Relaxed structures: In0.75Al0.1875Ga0.0625As/In0.1875Ga0.8125Sb on In0.75Al0.25As(110)

Each layer is strained to the substrate's lattice, and an alloy is one quasirandom cell.

Bulk In0.75Al0.1875Ga0.0625As, strained in its (110) plane (3 Al, 16 As, 1 Ga and 12 In atoms), relaxed in r2SCAN+rVV10:
32
Lattice="8.4584 0 0 0 11.962 0 0 0 8.4511" pbc="T T T"
In 4.245 6.009 1.033
In 8.443 6.007 1.033
As 6.344 10.319 0.955
In 4.252 11.925 1.04
In 8.437 11.93 1.041
As 2.106 4.487 1.051
As 6.353 4.459 1.057
As 2.115 10.409 1.058
As 4.236 1.493 3.177
In 2.093 3.017 3.232
In 6.362 3.011 3.229
In 2.097 8.945 3.228
In 6.362 8.949 3.221
As 8.446 1.404 3.279
As 4.23 7.419 3.272
As 8.458 7.386 3.267
As 2.114 4.688 5.297
As 6.348 4.662 5.282
Ga 4.248 6.021 5.298
Al 8.443 6.014 5.299
As 2.013 10.558 5.285
In 4.25 11.933 5.298
Al 8.439 11.942 5.299
As 6.446 10.467 5.384
As 8.458 1.431 7.285
In 2.093 3.023 7.339
In 6.364 3.018 7.336
As 4.327 7.507 7.284
As 8.358 7.476 7.291
In 2.097 8.941 7.34
Al 6.363 8.944 7.339
As 4.229 1.52 7.387

A superlattice of the two layers (6 Al, 32 As, 28 Ga, 30 In and 32 Sb atoms), relaxed in r2SCAN:
128
Lattice="8.4584 0 0 0 11.962 0 0 0 34.8154" pbc="T T T"
As 2.112 4.351 0.976
As 6.346 4.365 0.953
In 0.003 5.888 1.047
As 2.111 10.344 0.973
As 6.347 10.343 1.011
In 4.228 11.885 1.027
In 4.226 5.888 1.099
In 0.001 11.892 1.111
In 2.093 8.854 3.149
As 4.232 1.419 3.182
In 2.094 2.932 3.204
In 6.361 2.932 3.159
In 6.366 8.857 3.2
As 8.449 1.345 3.331
As 0 7.288 3.262
As 4.229 7.337 3.29
As 6.346 4.574 5.235
As 2.013 10.462 5.228
As 2.115 4.609 5.27
Ga 4.25 5.943 5.306
Al 8.442 5.93 5.299
In 4.252 11.84 5.293
Al 8.442 11.85 5.312
As 6.45 10.373 5.369
As 0.001 1.345 7.282
In 2.097 2.935 7.311
In 6.361 2.929 7.298
As 4.329 7.426 7.282
As 8.358 7.393 7.287
In 2.099 8.86 7.305
Al 6.364 8.861 7.328
As 4.228 1.425 7.389
As 6.345 10.24 9.391
As 2.108 4.398 9.478
As 6.352 4.368 9.48
In 4.246 5.919 9.467
In 8.444 5.916 9.475
As 2.115 10.322 9.485
In 4.25 11.845 9.513
In 8.439 11.846 9.481
In 6.363 8.858 11.644
As 8.447 1.333 11.7
As 4.236 1.411 11.664
In 2.095 2.938 11.666
In 6.36 2.934 11.666
As 4.23 7.332 11.696
As 8.456 7.289 11.714
In 2.094 8.854 11.657
As 2.122 4.595 13.745
As 6.339 4.57 13.737
Ga 4.246 5.93 13.712
Al 8.445 5.916 13.75
As 2.01 10.483 13.706
Al 8.442 11.863 13.703
As 6.449 10.402 13.786
In 4.246 11.849 13.796
As -0.001 1.385 15.647
As 4.321 7.465 15.645
As 8.36 7.435 15.698
Al 6.354 8.869 15.711
In 2.116 2.917 15.781
In 6.339 2.912 15.787
In 2.1 8.893 15.779
As 4.226 1.375 15.947
In 8.429 0.098 17.931
In 4.255 6.141 17.919
Ga 4.256 0.053 18.022
In 8.435 6.147 17.982
Sb 6.266 10.341 17.975
Sb 2.11 4.435 18.107
Sb 6.35 4.387 18.141
Sb 2.188 10.438 18.12
Sb 4.236 1.508 20.27
Sb 8.456 1.587 20.308
Ga 2.139 3.072 20.348
Sb 4.231 7.579 20.324
Sb 8.455 7.617 20.347
Ga 6.327 9.116 20.322
Ga 6.323 3.068 20.395
Ga 2.131 9.107 20.385
Ga 0.002 0.115 22.472
Ga 4.229 0.124 22.508
Sb 2.131 4.555 22.533
Ga 0.003 6.081 22.486
Ga 4.227 6.091 22.474
Sb 6.34 10.578 22.512
Sb 6.329 4.567 22.556
Sb 2.119 10.577 22.555
Sb 8.458 1.602 24.626
Sb 0.002 7.602 24.638
Sb 4.229 7.579 24.629
Sb 4.23 1.528 24.734
Ga 2.134 3.076 24.726
Ga 6.325 3.078 24.735
Ga 2.128 9.102 24.731
Ga 6.333 9.103 24.701
Ga 4.232 0.087 26.965
In 8.456 0.133 26.985
Sb 2.11 4.379 27.008
Sb 6.349 4.38 27.014
In 0 6.117 26.98
In 4.23 6.109 26.991
Sb 2.191 10.443 27.007
Sb 6.268 10.436 26.993
Sb 4.23 1.515 29.204
Ga 2.136 3.069 29.291
Ga 6.322 3.069 29.291
Sb 0 7.622 29.31
Sb 4.229 7.587 29.346
Ga 2.13 9.116 29.295
Ga 6.328 9.116 29.294
Sb 8.457 1.593 29.352
Ga 4.23 0.118 31.422
Ga 8.457 6.1 31.444
Ga 8.456 0.114 31.505
Sb 2.122 4.573 31.472
Sb 6.336 4.574 31.466
Ga 4.229 6.104 31.498
Sb 2.117 10.566 31.495
Sb 6.34 10.56 31.507
Sb 4.229 1.587 33.59
Sb 0 7.562 33.626
Sb 8.457 1.586 33.667
Ga 2.115 3.109 33.684
Ga 6.343 3.11 33.673
Sb 4.228 7.565 33.671
Ga 2.113 9.089 33.688
Ga 6.344 9.089 33.714
